Relaxed structures from a DFT study of Cl on O's site in amorphous InGaZnO4

They can include metastable forms and reference structures, such as a clean host or a free molecule. Learned potentials proposed many of the starting structures, and made any amorphous part.

A periodic cell (ClGa24In24O95Zn24, charge +1), relaxed in r2SCAN:
168
Lattice="12.9211 0 0 0 12.9211 0 0 0 12.9211" pbc="T T T"
O 3.653 12.3 0.088
Ga 8.938 6.816 0.223
O 9.174 11.496 0.342
O 8.409 3.65 0.42
In 3.693 4.69 0.509
O 2.87 6.77 0.455
O 5.932 7.804 0.642
Ga 10.144 0.089 0.656
Ga 4.123 8.182 0.773
O 1.33 11.051 0.75
O 11.441 9.652 0.965
O 5.803 4.845 1.196
O 6.498 1.463 1.286
O 3.505 2.508 1.376
In 12.171 7.777 1.401
In 7.596 9.831 1.395
Ga 12.568 10.979 1.379
O 0.061 5.845 1.499
O 11.748 12.66 1.501
O 9.724 1.597 1.589
O 0.55 2.438 1.609
O 3.885 9.718 1.688
Ga 8.019 2.381 1.755
O 8.144 6.518 1.911
Ga 6.214 6.473 2.041
In 2.953 11.501 1.999
In 11.466 2.807 2.079
Zn 1.73 6.51 2.327
Zn 4.903 1.483 2.431
Ga 2.018 3.17 2.394
O 2.851 4.847 2.437
O 0.994 8.393 2.539
O 4.49 7.235 2.629
O 10.836 4.484 2.95
O 6.277 9.895 2.965
O 9.066 9.985 3.028
O 3.62 0.161 3.097
Zn 9.323 5.547 3.078
O 10.821 7.169 3.077
O 12.818 10.942 3.224
O 8.238 2.907 3.47
In 12.473 0.028 3.622
Zn 12.197 5.605 3.709
In 4.276 9.108 3.687
Ga 9.849 8.478 3.822
O 5.068 2.726 3.884
Ga 0.993 9.632 3.901
O 8.851 0.103 4.04
O 11.684 1.915 3.992
Zn 3.983 5.915 4.001
O 6.203 5.854 3.967
O 2.658 10.535 4.005
O 1.896 2.772 4.176
O 1.06 6.073 4.21
Zn 9.659 1.854 4.518
In 6.73 3.836 4.464
Ga 7.149 9.666 4.534
O 8.178 8.14 4.671
In 9.848 11.233 4.694
Ga 3.585 2.983 4.934
O 8.638 5.325 4.981
O 1.074 0.091 5.087
O 10.794 9.405 5.087
In 3.164 12.626 5.093
Ga 7.41 12.73 5.125
Ga 7.369 6.637 5.236
O 3.377 7.612 5.152
O 5.486 9.397 5.444
O 11.363 12.424 5.363
O 5.587 12.681 5.389
In 0.207 2.717 5.46
O 3.837 4.709 5.498
Ga 1.589 7.23 5.473
O 12.04 4.567 5.573
O 0.632 8.81 5.555
O 7.867 10.963 5.61
O 3.59 1.595 6.143
O 9.712 2.758 6.238
O 6.401 3.465 6.445
In 10.104 4.79 6.447
Ga 12.804 12.606 6.522
O 7.716 0.814 6.609
Zn 4.671 7.957 6.658
O 6.512 6.888 6.841
In 11.81 8.686 6.78
In 5.418 11.1 6.861
O 3.401 11.62 6.905
In 5.71 1.526 6.99
O 10.586 6.97 6.996
O 12.821 1.433 7.104
O 1.512 3.611 7.093
Zn 0.028 5.062 7.231
O 1.286 6.521 7.214
In 3.02 5.099 7.337
Zn 6.677 5.007 7.516
Ga 8.86 1.878 7.576
O 0.279 11.193 7.594
Cl 10.301 10.683 7.698
Zn 2.442 2.004 7.791
O 8.659 5.221 8.065
O 3.94 6.818 8.052
O 5.381 9.49 8.157
Zn 2.122 11.022 8.19
O 11.538 4.266 8.301
O 5.817 12.596 8.342
Ga 9.393 6.913 8.424
Zn 6.626 8.066 8.52
O 4.447 2.06 8.571
Zn 11.942 2.312 8.574
O 10.225 1.364 8.717
Zn 1.645 7.75 8.764
O 7.554 2.153 8.873
O 12.63 8.545 8.865
O 2.161 0.553 9.049
O 8.418 8.367 8.985
O 2.669 9.327 8.993
O 3.153 4.345 9.325
O 6.073 4.94 9.314
Zn 7.278 0.295 9.48
In 12.37 10.619 9.507
In 4.178 0.181 9.591
Zn 9.205 9.993 9.592
Ga 4.331 9.457 9.741
Zn 7.874 3.922 9.758
O 10.361 6.538 9.928
Ga 10.997 4.811 9.97
In 4.384 6.232 10.02
O 8.829 11.916 10.048
In 4.93 3.332 10.147
O 11.919 12.612 10.12
Ga 10.206 0.295 10.183
O 0.223 2.442 10.152
Ga 0.737 0.471 10.279
O 5.514 8.047 10.319
O 1.227 11.372 10.3
In 1.404 4.315 10.445
O 2.18 6.597 10.387
O 4.19 11.165 10.527
O 9.648 3.777 10.627
O 10.809 9.659 10.742
In 11.765 7.689 10.837
O 12.517 5.309 10.949
O 4.377 1.585 11.271
O 6.542 12.916 11.29
O 6.734 3.193 11.375
O 4.751 4.971 11.665
Zn 6.774 8.102 11.848
Zn 7.929 11.689 11.812
O 9.902 1.041 11.892
O 7.685 6.165 11.944
Ga 1.989 7.565 11.938
O 3.279 8.94 11.95
In 2.378 10.857 11.883
O 1.075 0.722 12.085
Ga 9.719 2.911 12.236
O 0.295 8.125 12.216
Zn 5.258 11.605 12.192
Zn 6.206 1.57 12.311
O 2.044 3.596 12.285
Zn 0.247 2.456 12.476
Ga 6.785 4.66 12.531
O 6.641 10.354 12.497
Zn 10.122 9.862 12.557
In 2.893 1.415 12.677
O 10.754 6.774 12.831
O 11.43 3.329 12.889
Zn 12.034 5.21 12.913
O 8.607 8.641 12.853

A periodic cell (ClGa24In24O95Zn24, charge +1), relaxed in HSE06:
168
Lattice="12.9211 0 0 0 12.9211 0 0 0 12.9211" pbc="T T T"
O 3.658 12.288 0.083
Ga 8.925 6.834 0.233
O 9.179 11.508 0.346
O 8.408 3.619 0.414
In 3.68 4.696 0.498
O 2.847 6.764 0.462
O 5.874 7.745 0.608
Ga 10.162 0.095 0.66
Ga 4.096 8.176 0.773
O 1.347 11.069 0.761
O 11.475 9.659 0.933
O 5.783 4.839 1.175
O 6.503 1.458 1.286
O 3.492 2.487 1.377
In 12.156 7.782 1.395
In 7.656 9.918 1.411
Ga 12.587 10.98 1.383
O 0.029 5.857 1.501
O 11.758 12.656 1.503
O 9.731 1.589 1.605
O 0.539 2.456 1.638
O 3.902 9.709 1.698
Ga 8.024 2.365 1.759
O 8.123 6.488 1.9
Ga 6.196 6.465 2.025
In 2.973 11.485 1.997
In 11.46 2.814 2.092
Zn 1.706 6.499 2.318
Zn 4.905 1.485 2.438
Ga 2.026 3.163 2.4
O 2.845 4.839 2.421
O 0.967 8.392 2.534
O 4.497 7.233 2.647
O 10.829 4.483 2.949
O 6.311 9.904 2.945
O 9.113 10.01 3.03
O 3.647 0.126 3.102
Zn 9.314 5.547 3.084
O 10.805 7.185 3.068
O 12.811 10.94 3.224
O 8.219 2.905 3.471
In 12.464 0.02 3.623
Zn 12.185 5.623 3.697
In 4.278 9.103 3.682
Ga 9.845 8.485 3.83
O 5.048 2.737 3.887
Ga 0.987 9.629 3.892
O 11.688 1.907 3.991
O 6.208 5.826 3.961
Zn 3.983 5.907 4.009
O 2.653 10.514 3.984
O 8.854 0.104 4.089
O 1.899 2.771 4.183
O 1.052 6.081 4.21
Zn 9.659 1.863 4.525
In 6.715 3.821 4.465
Ga 7.138 9.67 4.531
O 8.156 8.137 4.628
In 9.85 11.226 4.707
Ga 3.579 2.985 4.954
O 8.648 5.336 4.99
O 1.073 0.073 5.065
O 10.767 9.392 5.118
In 3.152 12.638 5.079
Ga 7.367 6.632 5.217
O 3.372 7.614 5.151
Ga 7.434 12.722 5.182
In 0.206 2.729 5.448
O 5.476 9.411 5.422
O 11.374 12.399 5.353
O 5.612 12.692 5.415
O 3.824 4.707 5.517
Ga 1.586 7.234 5.469
O 0.615 8.804 5.545
O 12.027 4.557 5.569
O 7.88 10.944 5.609
O 3.596 1.587 6.148
O 9.685 2.764 6.249
O 6.404 3.447 6.439
In 10.1 4.784 6.449
Ga 12.81 12.612 6.506
Zn 4.673 7.946 6.646
O 7.72 0.781 6.682
O 6.515 6.885 6.822
In 11.808 8.677 6.781
O 3.389 11.598 6.849
In 5.393 11.107 6.85
In 5.709 1.52 7.003
O 10.607 6.964 7.001
O 12.814 1.44 7.066
O 1.514 3.61 7.081
Zn 0.025 5.06 7.214
O 1.287 6.525 7.207
In 3.002 5.105 7.346
Zn 6.684 5 7.515
Ga 8.868 1.879 7.599
O 0.285 11.227 7.606
Cl 10.331 10.696 7.697
Zn 2.454 2.008 7.804
O 8.667 5.229 8.061
O 3.95 6.803 8.051
O 5.394 9.494 8.128
Zn 2.125 11.023 8.157
O 11.54 4.265 8.3
O 5.782 12.588 8.349
Ga 9.408 6.909 8.419
Zn 6.638 8.069 8.508
O 4.463 2.064 8.585
Zn 11.96 2.311 8.558
O 10.238 1.37 8.729
Zn 1.643 7.758 8.769
O 7.574 2.153 8.898
O 12.628 8.568 8.859
O 8.433 8.366 8.962
O 2.68 9.338 8.966
O 2.179 0.537 9.059
O 3.122 4.333 9.317
O 6.06 4.938 9.308
Zn 7.27 0.281 9.462
In 12.383 10.633 9.506
In 4.183 0.196 9.615
Zn 9.223 9.997 9.567
Ga 4.342 9.472 9.701
Zn 7.866 3.917 9.779
O 10.39 6.541 9.913
Ga 11.007 4.809 9.966
In 4.382 6.245 10.016
O 8.836 11.923 10.049
O 0.251 2.426 10.123
O 11.927 12.612 10.124
Ga 10.219 0.294 10.185
In 4.91 3.352 10.153
Ga 0.748 0.471 10.288
O 5.504 8.066 10.307
O 1.217 11.369 10.335
O 2.191 6.613 10.38
In 1.403 4.285 10.455
O 4.19 11.159 10.519
O 9.654 3.793 10.64
O 10.812 9.667 10.736
In 11.755 7.71 10.827
O 12.527 5.276 10.947
O 6.536 0.002 11.286
O 4.37 1.596 11.273
O 6.706 3.219 11.383
O 4.696 4.976 11.643
Zn 7.933 11.713 11.811
O 9.917 1.039 11.897
Ga 1.981 7.555 11.937
Zn 6.752 8.133 11.873
In 2.382 10.855 11.891
O 7.686 6.17 11.954
O 3.245 8.943 11.982
O 1.09 0.741 12.088
Ga 9.736 2.909 12.235
O 0.28 8.088 12.199
Zn 5.264 11.593 12.177
Zn 6.21 1.582 12.305
O 2.039 3.592 12.295
Zn 0.266 2.461 12.522
O 6.662 10.365 12.518
Ga 6.81 4.661 12.552
Zn 10.129 9.858 12.557
In 2.906 1.399 12.681
O 10.737 6.79 12.827
O 11.433 3.326 12.905
Zn 12.015 5.224 12.902
O 8.602 8.659 12.895

A periodic cell (ClGa24In24O95Zn24, charge -1), relaxed in r2SCAN:
168
Lattice="12.9211 0 0 0 12.9211 0 0 0 12.9211" pbc="T T T"
O 3.543 12.319 0.117
Ga 8.851 6.876 0.177
O 8.561 8.716 0.166
O 9.122 11.512 0.245
O 8.408 3.505 0.438
O 5.806 7.642 0.439
In 3.636 4.684 0.475
O 2.785 6.746 0.474
Ga 10.152 0.059 0.595
Ga 4.069 8.168 0.749
O 1.297 11.014 0.772
O 11.403 9.652 0.952
O 5.746 4.786 1.078
O 6.456 1.382 1.261
O 3.461 2.485 1.36
In 12.127 7.774 1.357
Ga 12.537 10.953 1.395
O 0.005 5.843 1.46
O 11.736 12.634 1.492
O 9.719 1.49 1.639
O 0.523 2.402 1.605
In 7.756 10.136 1.566
O 3.887 9.693 1.719
Ga 8.008 2.224 1.761
O 8.079 6.419 1.838
Ga 6.161 6.435 1.908
In 2.918 11.456 2.026
In 11.438 2.759 2.065
Zn 1.682 6.486 2.304
Zn 4.854 1.446 2.405
Ga 1.989 3.156 2.384
O 2.826 4.828 2.423
O 0.933 8.383 2.532
O 4.496 7.232 2.596
O 10.81 4.455 2.89
Zn 9.294 5.515 3.002
O 6.316 9.938 3.038
O 3.61 0.11 3.123
O 10.78 7.148 3.053
O 9.218 10.051 3.091
O 12.756 10.908 3.248
O 8.185 2.773 3.468
In 12.436 12.915 3.64
Zn 12.148 5.592 3.683
In 4.26 9.074 3.708
O 6.166 5.72 3.791
Ga 9.85 8.456 3.846
O 5.011 2.683 3.858
Ga 0.943 9.598 3.917
O 11.654 1.883 3.99
Zn 4.02 5.893 3.987
O 2.611 10.492 4.019
O 8.841 0.032 4.098
O 1.877 2.727 4.157
O 1.019 6.057 4.181
In 6.698 3.759 4.433
Zn 9.631 1.806 4.53
O 8.131 8.09 4.571
Ga 7.096 9.614 4.631
In 9.857 11.182 4.817
Ga 3.553 2.95 4.944
O 8.606 5.258 4.883
O 1.057 0.061 5.089
Ga 7.308 6.548 5.054
O 3.39 7.562 5.149
In 3.152 12.624 5.128
O 10.768 9.323 5.169
Ga 7.419 12.677 5.201
In 0.175 2.721 5.433
Ga 1.597 7.21 5.435
O 11.353 12.407 5.411
O 5.596 12.654 5.438
O 11.972 4.572 5.527
O 3.819 4.679 5.488
O 5.433 9.373 5.481
O 0.583 8.756 5.555
O 7.859 10.896 5.692
O 3.574 1.589 6.182
O 9.66 2.77 6.206
O 6.398 3.374 6.41
In 10.032 4.813 6.444
Ga 12.804 12.628 6.548
O 6.352 6.662 6.56
O 7.755 0.731 6.696
Zn 4.82 7.88 6.756
In 11.761 8.49 6.819
In 5.415 11.053 6.912
O 3.4 11.577 6.908
In 5.717 1.478 7.016
O 1.457 3.616 6.976
O 10.362 6.932 6.993
O 12.764 1.456 7.083
Zn 12.918 5.054 7.168
O 1.239 6.523 7.176
In 2.975 5.104 7.31
Zn 6.605 4.974 7.463
Ga 8.837 1.932 7.587
O 0.277 11.218 7.609
Cl 10.225 10.52 7.755
Zn 2.492 2.144 7.907
O 8.58 5.101 8.078
O 3.826 6.827 8.085
O 5.548 9.414 8.178
Zn 2.114 11.059 8.222
O 11.503 4.322 8.264
Ga 8.97 6.974 8.378
O 5.801 12.558 8.365
O 4.49 2.014 8.609
Zn 11.963 2.397 8.555
O 10.234 1.526 8.727
Zn 1.727 7.739 8.722
O 12.65 8.518 8.841
O 7.513 2.172 8.866
Zn 7.092 8.435 9.021
O 2.715 9.35 8.955
O 2.175 0.58 9.062
O 2.939 4.104 9.176
O 5.946 4.91 9.255
Zn 7.292 0.307 9.463
In 12.374 10.609 9.487
In 4.198 0.167 9.646
Zn 7.788 3.951 9.736
Ga 4.388 9.489 9.682
Zn 9.234 10.176 9.726
O 10.205 6.659 9.8
Ga 10.83 4.931 9.861
In 4.466 6.322 10.017
O 8.876 12.153 10.021
O 11.931 12.638 10.015
O 0.198 2.464 10.15
Ga 10.258 0.422 10.159
Ga 0.722 0.498 10.245
In 4.804 3.352 10.16
O 1.225 11.366 10.288
O 2.138 6.56 10.365
O 5.419 8.114 10.421
In 1.336 4.393 10.453
O 7.611 9.698 10.494
O 9.591 3.816 10.609
O 4.18 11.147 10.574
In 11.71 7.665 10.765
O 10.862 9.687 10.757
O 12.382 5.367 10.878
O 4.312 1.585 11.308
O 6.473 12.885 11.255
O 6.646 3.213 11.37
O 4.43 4.934 11.532
Zn 7.78 11.449 11.624
O 10.037 1.1 11.9
O 7.795 6.009 11.893
Ga 1.931 7.524 11.929
In 2.341 10.838 11.89
Zn 6.712 8.648 11.96
O 3.168 8.924 12.02
O 0.987 0.711 12.069
Ga 9.741 2.939 12.191
O 0.233 8.087 12.176
Zn 6.179 1.556 12.272
O 1.922 3.603 12.291
Zn 5.19 11.713 12.282
Zn 0.185 2.472 12.431
Zn 10.075 9.82 12.539
Ga 6.943 4.574 12.597
In 2.794 1.417 12.675
O 10.688 6.835 12.789
O 11.408 3.368 12.9
Zn 11.95 5.256 12.862
O 6.49 10.519 12.89

A periodic cell (ClGa24In24O95Zn24, charge -1), relaxed in HSE06:
168
Lattice="12.9211 0 0 0 12.9211 0 0 0 12.9211" pbc="T T T"
O 3.55 12.312 0.119
Ga 8.851 6.885 0.184
O 8.561 8.721 0.186
O 9.134 11.517 0.248
O 8.411 3.474 0.43
O 5.798 7.647 0.436
In 3.627 4.692 0.46
O 2.792 6.751 0.468
Ga 10.165 0.058 0.597
Ga 4.066 8.17 0.747
O 1.313 11.032 0.784
O 11.438 9.654 0.933
O 5.729 4.803 1.044
O 6.458 1.389 1.263
O 3.451 2.467 1.358
In 12.12 7.776 1.355
Ga 12.554 10.954 1.401
O 12.913 5.857 1.454
O 11.742 12.628 1.497
O 9.726 1.482 1.646
O 0.514 2.414 1.618
In 7.755 10.141 1.572
O 3.896 9.682 1.731
Ga 8.014 2.209 1.767
O 8.069 6.397 1.829
Ga 6.155 6.433 1.898
In 2.937 11.442 2.029
In 11.437 2.76 2.07
Zn 1.667 6.479 2.296
Zn 4.851 1.446 2.414
Ga 1.993 3.151 2.379
O 2.82 4.822 2.399
O 0.915 8.38 2.529
O 4.515 7.232 2.609
O 10.813 4.457 2.869
Zn 9.295 5.513 3.01
O 10.767 7.16 3.048
O 6.327 9.951 3.041
O 3.628 0.08 3.135
O 9.226 10.054 3.083
O 12.758 10.909 3.249
O 8.174 2.778 3.465
In 12.426 12.907 3.641
Zn 12.139 5.604 3.675
In 4.257 9.069 3.711
O 6.174 5.693 3.786
Ga 9.837 8.459 3.849
O 4.993 2.691 3.863
Ga 0.938 9.593 3.909
O 11.657 1.875 3.984
Zn 4.031 5.89 3.997
O 2.607 10.47 4.002
O 8.838 0.037 4.142
O 1.875 2.729 4.153
O 1.015 6.061 4.179
In 6.686 3.741 4.435
Zn 9.63 1.815 4.539
O 8.111 8.086 4.545
Ga 7.087 9.615 4.635
In 9.854 11.175 4.807
O 8.618 5.266 4.89
Ga 3.542 2.955 4.956
Ga 7.308 6.538 5.041
O 1.049 0.051 5.074
O 3.383 7.564 5.143
In 3.133 12.643 5.124
O 10.742 9.316 5.182
Ga 7.44 12.665 5.259
In 0.172 2.729 5.419
Ga 1.592 7.212 5.43
O 11.356 12.381 5.396
O 11.956 4.561 5.518
O 3.803 4.68 5.502
O 0.564 8.746 5.545
O 5.426 9.382 5.475
O 5.618 12.66 5.469
O 7.878 10.879 5.689
O 3.574 1.589 6.184
O 9.635 2.776 6.219
O 6.393 3.359 6.405
In 10.03 4.809 6.449
O 6.354 6.652 6.543
Ga 12.796 12.633 6.535
O 7.757 0.713 6.758
Zn 4.823 7.868 6.752
In 11.752 8.495 6.817
In 5.379 11.058 6.91
O 3.38 11.569 6.868
In 5.712 1.472 7.02
O 12.744 1.462 7.048
O 1.45 3.617 6.951
O 10.385 6.923 6.995
Zn 12.914 5.051 7.146
O 1.242 6.522 7.168
In 2.955 5.105 7.314
Zn 6.614 4.967 7.463
Ga 8.844 1.933 7.61
O 0.27 11.246 7.62
Cl 10.238 10.516 7.756
Zn 2.499 2.159 7.928
O 8.586 5.107 8.076
O 3.832 6.805 8.086
O 5.542 9.427 8.171
Zn 2.107 11.056 8.201
O 11.507 4.323 8.262
Ga 8.992 6.973 8.375
O 5.771 12.552 8.369
Zn 11.978 2.398 8.546
O 4.509 2.015 8.617
O 10.246 1.53 8.739
Zn 1.72 7.74 8.727
O 12.643 8.534 8.831
O 7.533 2.178 8.891
O 2.719 9.353 8.931
Zn 7.097 8.46 9.02
O 2.185 0.572 9.07
O 2.905 4.063 9.15
O 5.937 4.912 9.254
Zn 7.284 0.298 9.449
In 12.38 10.616 9.489
In 4.196 0.179 9.655
Ga 4.381 9.502 9.669
Zn 9.248 10.189 9.734
Zn 7.792 3.955 9.752
O 10.232 6.656 9.795
Ga 10.849 4.927 9.861
In 4.482 6.335 10.01
O 8.883 12.164 10.021
O 11.939 12.637 10.022
O 0.218 2.455 10.137
Ga 10.27 0.421 10.162
In 4.797 3.362 10.155
Ga 0.729 0.501 10.25
O 1.216 11.357 10.31
O 2.138 6.563 10.358
O 5.401 8.13 10.419
In 1.351 4.386 10.466
O 7.624 9.705 10.502
O 9.605 3.828 10.622
O 4.169 11.153 10.566
In 11.71 7.676 10.757
O 10.873 9.691 10.761
O 12.398 5.349 10.875
O 4.309 1.59 11.304
O 6.476 12.893 11.258
O 6.621 3.239 11.378
O 4.346 4.931 11.491
Zn 7.788 11.462 11.632
O 10.054 1.098 11.905
O 7.808 6.003 11.906
Ga 1.933 7.521 11.923
In 2.34 10.847 11.898
Zn 6.707 8.671 11.967
O 3.146 8.936 12.034
O 1.009 0.721 12.067
Ga 9.76 2.934 12.19
O 0.229 8.056 12.16
Zn 6.184 1.568 12.267
O 1.92 3.602 12.299
Zn 5.195 11.709 12.264
Zn 0.201 2.473 12.453
Ga 6.973 4.568 12.614
Zn 10.081 9.818 12.553
In 2.81 1.405 12.674
O 10.682 6.846 12.79
O 11.413 3.367 12.909
Zn 11.941 5.265 12.854
O 6.501 10.533 12.902
